Relaxed structures from a DFT study of SiCl2OH adsorbed on Si-terminated Mo3Si(110)

They can include metastable forms and reference structures, such as a clean host or a free molecule. Learned potentials proposed many of the starting structures, and made any amorphous part.

A slab (Cl2HMo48OSi25), relaxed in rev-vdW-DF2 with the first 32 atoms held:
77
Lattice="11.9807 0 0 -3.9936 11.2955 0 0 0 25" pbc="T T F"
Si 5.99 0 6
Si 9.984 1.412 6
Si 1.997 2.824 6
Si 5.99 4.236 6
Si -1.997 5.648 6
Si 1.997 7.06 6
Si 5.99 8.472 6
Si -1.997 9.884 6
Mo 0.499 0.706 6.865
Mo 3.494 0.706 6.865
Mo -0.499 3.53 6.865
Mo 8.486 3.53 6.865
Mo 4.493 6.354 6.865
Mo 7.488 6.354 6.865
Mo 0.499 9.178 6.865
Mo 3.494 9.178 6.865
Mo 7.987 0.706 7.729
Mo 5.99 2.118 7.729
Mo 3.994 3.53 7.729
Mo 1.997 4.942 7.729
Mo 0 6.354 7.729
Mo -1.997 7.766 7.729
Mo 7.987 9.178 7.729
Mo 5.99 10.589 7.729
Mo 1.498 2.118 8.594
Mo 10.483 2.118 8.594
Mo 6.489 4.942 8.594
Mo 9.485 4.942 8.594
Mo 2.496 7.766 8.594
Mo 5.491 7.766 8.594
Mo -1.498 10.589 8.594
Mo 1.498 10.589 8.594
Si 0.004 0.01 9.437
Si 3.995 1.397 9.44
Si 7.992 2.831 9.444
Si -0.01 4.226 9.433
Si 4.009 5.659 9.441
Si 7.971 7.05 9.443
Si 0.007 8.481 9.43
Si 3.983 9.875 9.439
Mo 9.406 0.639 10.296
Mo 6.572 0.781 10.324
Mo 5.46 3.43 10.322
Mo 2.563 3.616 10.312
Mo 1.437 6.266 10.317
Mo -1.442 6.437 10.318
Mo -2.563 9.09 10.316
Mo 6.518 9.274 10.32
Mo 0.011 2.128 11.145
Mo -0.008 10.576 11.148
Mo 2 0.704 11.154
Mo 9.979 3.53 11.165
Mo 7.986 4.943 11.174
Mo 5.99 6.361 11.168
Mo 3.989 7.763 11.169
Mo 1.993 9.166 11.153
Mo 4.443 2.028 12.092
Mo 0.453 4.876 12.099
Mo 3.534 4.994 12.114
Mo 8.428 7.71 12.114
Mo -0.457 7.826 12.105
Mo 7.551 10.662 12.081
Mo 7.578 2.227 12.222
Mo 4.399 10.507 12.237
Si 9.98 1.322 12.627
Si 6.001 0.044 12.664
Si 2.046 2.883 12.682
Si 5.926 4.175 12.69
Si -1.956 5.715 12.69
Si 1.95 6.996 12.691
Si 6.023 8.558 12.713
Si -2.04 9.817 12.686
Si 4.334 11.078 14.659
Cl 7.717 2 14.828
O 5.702 11.062 15.593
Cl 2.839 10.271 15.918
H 5.577 11.127 16.555

A slab (Cl2HMo48OSi25), relaxed in rev-vdW-DF2 with the first 32 atoms held:
77
Lattice="11.9807 0 0 -3.9936 11.2955 0 0 0 25" pbc="T T F"
Si 5.99 0 6
Si 9.984 1.412 6
Si 1.997 2.824 6
Si 5.99 4.236 6
Si -1.997 5.648 6
Si 1.997 7.06 6
Si 5.99 8.472 6
Si -1.997 9.884 6
Mo 0.499 0.706 6.865
Mo 3.494 0.706 6.865
Mo -0.499 3.53 6.865
Mo 8.486 3.53 6.865
Mo 4.493 6.354 6.865
Mo 7.488 6.354 6.865
Mo 0.499 9.178 6.865
Mo 3.494 9.178 6.865
Mo 7.987 0.706 7.729
Mo 5.99 2.118 7.729
Mo 3.994 3.53 7.729
Mo 1.997 4.942 7.729
Mo 0 6.354 7.729
Mo -1.997 7.766 7.729
Mo 7.987 9.178 7.729
Mo 5.99 10.589 7.729
Mo 1.498 2.118 8.594
Mo 10.483 2.118 8.594
Mo 6.489 4.942 8.594
Mo 9.485 4.942 8.594
Mo 2.496 7.766 8.594
Mo 5.491 7.766 8.594
Mo -1.498 10.589 8.594
Mo 1.498 10.589 8.594
Si 0.004 0.019 9.443
Si 3.989 1.406 9.444
Si 7.992 2.837 9.44
Si -0.005 4.217 9.442
Si 4.008 5.651 9.44
Si 7.98 7.05 9.43
Si 0.005 8.484 9.432
Si 3.986 9.877 9.437
Mo 9.403 0.647 10.32
Mo 6.526 0.803 10.296
Mo 5.448 3.428 10.325
Mo 2.58 3.592 10.323
Mo 1.439 6.262 10.311
Mo -1.434 6.44 10.317
Mo -2.557 9.097 10.317
Mo 6.55 9.27 10.316
Mo 6 6.366 11.149
Mo 1.991 9.163 11.143
Mo 1.994 0.706 11.173
Mo -0.008 2.115 11.168
Mo 9.985 3.536 11.17
Mo 7.997 4.95 11.153
Mo 3.996 7.762 11.154
Mo -0.002 10.594 11.164
Mo 0.462 4.888 12.114
Mo 3.562 5.018 12.093
Mo 8.443 7.706 12.106
Mo -0.452 7.831 12.099
Mo 4.443 10.507 12.081
Mo 7.52 10.664 12.114
Mo 4.416 1.992 12.219
Mo 7.531 2.234 12.238
Si 6.073 0.031 12.625
Si 9.91 1.353 12.714
Si 2.031 2.904 12.689
Si 5.952 4.208 12.668
Si -1.952 5.713 12.691
Si 1.957 6.993 12.682
Si 6.039 8.536 12.685
Si -2.047 9.823 12.689
Si 6.954 2.163 14.665
Cl 4.663 1.916 14.819
O 7.193 3.499 15.611
Cl 7.477 0.543 15.922
H 7.152 3.377 16.574

A slab (Cl2HMo48OSi25), relaxed in rev-vdW-DF2 with the first 32 atoms held:
77
Lattice="11.9807 0 0 -3.9936 11.2955 0 0 0 25" pbc="T T F"
Si 5.99 0 6
Si 9.984 1.412 6
Si 1.997 2.824 6
Si 5.99 4.236 6
Si -1.997 5.648 6
Si 1.997 7.06 6
Si 5.99 8.472 6
Si -1.997 9.884 6
Mo 0.499 0.706 6.865
Mo 3.494 0.706 6.865
Mo -0.499 3.53 6.865
Mo 8.486 3.53 6.865
Mo 4.493 6.354 6.865
Mo 7.488 6.354 6.865
Mo 0.499 9.178 6.865
Mo 3.494 9.178 6.865
Mo 7.987 0.706 7.729
Mo 5.99 2.118 7.729
Mo 3.994 3.53 7.729
Mo 1.997 4.942 7.729
Mo 0 6.354 7.729
Mo -1.997 7.766 7.729
Mo 7.987 9.178 7.729
Mo 5.99 10.589 7.729
Mo 1.498 2.118 8.594
Mo 10.483 2.118 8.594
Mo 6.489 4.942 8.594
Mo 9.485 4.942 8.594
Mo 2.496 7.766 8.594
Mo 5.491 7.766 8.594
Mo -1.498 10.589 8.594
Mo 1.498 10.589 8.594
Si 0.007 0.009 9.43
Si 3.984 1.406 9.439
Si 7.992 2.835 9.435
Si 0.001 4.222 9.44
Si 4 5.655 9.445
Si 7.976 7.051 9.433
Si 0.016 8.483 9.442
Si 3.978 9.873 9.444
Mo 9.418 0.617 10.316
Mo 6.519 0.801 10.318
Mo 5.413 3.463 10.303
Mo 2.579 3.607 10.322
Mo 1.467 6.255 10.322
Mo -1.43 6.441 10.311
Mo -2.556 9.09 10.317
Mo 6.545 9.261 10.318
Mo -0.009 2.104 11.147
Mo 7.999 4.955 11.142
Mo 1.994 0.696 11.152
Mo 9.988 3.529 11.153
Mo 5.985 6.353 11.167
Mo 3.992 7.767 11.175
Mo 1.997 9.185 11.168
Mo -0.005 10.587 11.169
Mo 7.554 2.195 12.072
Mo 0.45 4.854 12.092
Mo 8.441 7.701 12.1
Mo -0.46 7.819 12.114
Mo 4.436 10.535 12.116
Mo 7.53 10.651 12.105
Mo 4.389 2.031 12.233
Mo 3.585 5.05 12.223
Si 5.993 4.144 12.637
Si 6.023 0.087 12.711
Si 9.94 1.348 12.688
Si 2.003 2.869 12.661
Si -1.948 5.708 12.681
Si 1.933 6.999 12.69
Si 6.032 8.539 12.691
Si -2.043 9.821 12.691
Si 4.252 2.584 14.676
Cl 3.724 4.824 14.814
H 6.373 2.619 15.398
Cl 2.668 1.82 15.814
O 5.485 2.493 15.775

A slab (Cl2HMo48OSi25), relaxed in rev-vdW-DF2 with the first 32 atoms held:
77
Lattice="11.9807 0 0 -3.9936 11.2955 0 0 0 25" pbc="T T F"
Si 5.99 0 6
Si 9.984 1.412 6
Si 1.997 2.824 6
Si 5.99 4.236 6
Si -1.997 5.648 6
Si 1.997 7.06 6
Si 5.99 8.472 6
Si -1.997 9.884 6
Mo 0.499 0.706 6.865
Mo 3.494 0.706 6.865
Mo -0.499 3.53 6.865
Mo 8.486 3.53 6.865
Mo 4.493 6.354 6.865
Mo 7.488 6.354 6.865
Mo 0.499 9.178 6.865
Mo 3.494 9.178 6.865
Mo 7.987 0.706 7.729
Mo 5.99 2.118 7.729
Mo 3.994 3.53 7.729
Mo 1.997 4.942 7.729
Mo 0 6.354 7.729
Mo -1.997 7.766 7.729
Mo 7.987 9.178 7.729
Mo 5.99 10.589 7.729
Mo 1.498 2.118 8.594
Mo 10.483 2.118 8.594
Mo 6.489 4.942 8.594
Mo 9.485 4.942 8.594
Mo 2.496 7.766 8.594
Mo 5.491 7.766 8.594
Mo -1.498 10.589 8.594
Mo 1.498 10.589 8.594
Si 0.005 0.012 9.439
Si 3.989 1.394 9.442
Si 8.001 2.828 9.441
Si -0.006 4.226 9.43
Si 3.999 5.661 9.433
Si 7.979 7.052 9.437
Si 0.004 8.49 9.443
Si 3.988 9.877 9.444
Mo 9.441 0.603 10.324
Mo 6.573 0.768 10.323
Mo 5.433 3.438 10.312
Mo 2.559 3.616 10.317
Mo 1.437 6.274 10.318
Mo -1.438 6.446 10.316
Mo -2.577 9.118 10.32
Mo 6.527 9.274 10.296
Mo 9.994 3.542 11.148
Mo 5.984 6.34 11.145
Mo 1.998 0.711 11.169
Mo 0.01 2.125 11.153
Mo 7.99 4.939 11.154
Mo 3.992 7.771 11.165
Mo 1.996 9.179 11.174
Mo -0.007 10.587 11.168
Mo 4.456 2.063 12.114
Mo 7.556 2.195 12.092
Mo 0.456 4.882 12.105
Mo 3.542 5.007 12.099
Mo 8.439 7.682 12.082
Mo -0.466 7.839 12.114
Mo 4.42 10.469 12.223
Mo 7.534 10.704 12.237
Si 6.074 8.505 12.627
Si 6.027 0.081 12.69
Si 9.946 1.387 12.664
Si 2.041 2.889 12.691
Si 5.951 4.169 12.682
Si -1.948 5.71 12.685
Si 1.947 6.999 12.69
Si -2.068 9.824 12.713
Si 6.971 10.577 14.658
Cl 4.676 10.416 14.829
O 7.443 9.294 15.593
Cl 11.228 0.96 15.918
H 7.323 9.385 16.553

A slab (Cl2HMo48OSi25), relaxed in rev-vdW-DF2 with the first 32 atoms held:
77
Lattice="11.9807 0 0 -3.9936 11.2955 0 0 0 25" pbc="T T F"
Si 5.99 0 6
Si 9.984 1.412 6
Si 1.997 2.824 6
Si 5.99 4.236 6
Si -1.997 5.648 6
Si 1.997 7.06 6
Si 5.99 8.472 6
Si -1.997 9.884 6
Mo 0.499 0.706 6.865
Mo 3.494 0.706 6.865
Mo -0.499 3.53 6.865
Mo 8.486 3.53 6.865
Mo 4.493 6.354 6.865
Mo 7.488 6.354 6.865
Mo 0.499 9.178 6.865
Mo 3.494 9.178 6.865
Mo 7.987 0.706 7.729
Mo 5.99 2.118 7.729
Mo 3.994 3.53 7.729
Mo 1.997 4.942 7.729
Mo 0 6.354 7.729
Mo -1.997 7.766 7.729
Mo 7.987 9.178 7.729
Mo 5.99 10.589 7.729
Mo 1.498 2.118 8.594
Mo 10.483 2.118 8.594
Mo 6.489 4.942 8.594
Mo 9.485 4.942 8.594
Mo 2.496 7.766 8.594
Mo 5.491 7.766 8.594
Mo -1.498 10.589 8.594
Mo 1.498 10.589 8.594
Si 0.004 0.014 9.442
Si 3.987 1.392 9.444
Si 8.001 2.826 9.44
Si -0.004 4.227 9.427
Si 3.998 5.66 9.432
Si 7.979 7.053 9.436
Si 0.004 8.491 9.444
Si 3.987 9.876 9.44
Mo 9.435 0.599 10.326
Mo 6.572 0.767 10.326
Mo 5.433 3.437 10.311
Mo 2.559 3.615 10.317
Mo 1.438 6.274 10.318
Mo -1.437 6.447 10.314
Mo -2.579 9.12 10.319
Mo 6.527 9.277 10.299
Mo 9.996 3.549 11.14
Mo 5.984 6.335 11.14
Mo 1.994 0.706 11.176
Mo 0.011 2.125 11.151
Mo 7.99 4.938 11.154
Mo 3.993 7.772 11.165
Mo 1.998 9.182 11.175
Mo -0.01 10.584 11.168
Mo 4.455 2.065 12.114
Mo 7.558 2.191 12.097
Mo 0.458 4.883 12.106
Mo 3.542 5.008 12.098
Mo 8.444 7.684 12.082
Mo -0.465 7.841 12.111
Mo 4.421 10.46 12.226
Mo 7.505 10.705 12.254
Si 6.076 8.478 12.622
Si 6.022 0.081 12.695
Si 9.957 1.421 12.651
Si 2.041 2.889 12.691
Si 5.951 4.168 12.682
Si -1.945 5.71 12.684
Si 1.948 6.998 12.689
Si -2.077 9.822 12.717
O 4.806 10.45 14.445
Si 6.559 10.604 14.575
H 4.285 11.064 14.997
Cl 10.651 0.985 15.874
Cl 7.002 9.015 15.885
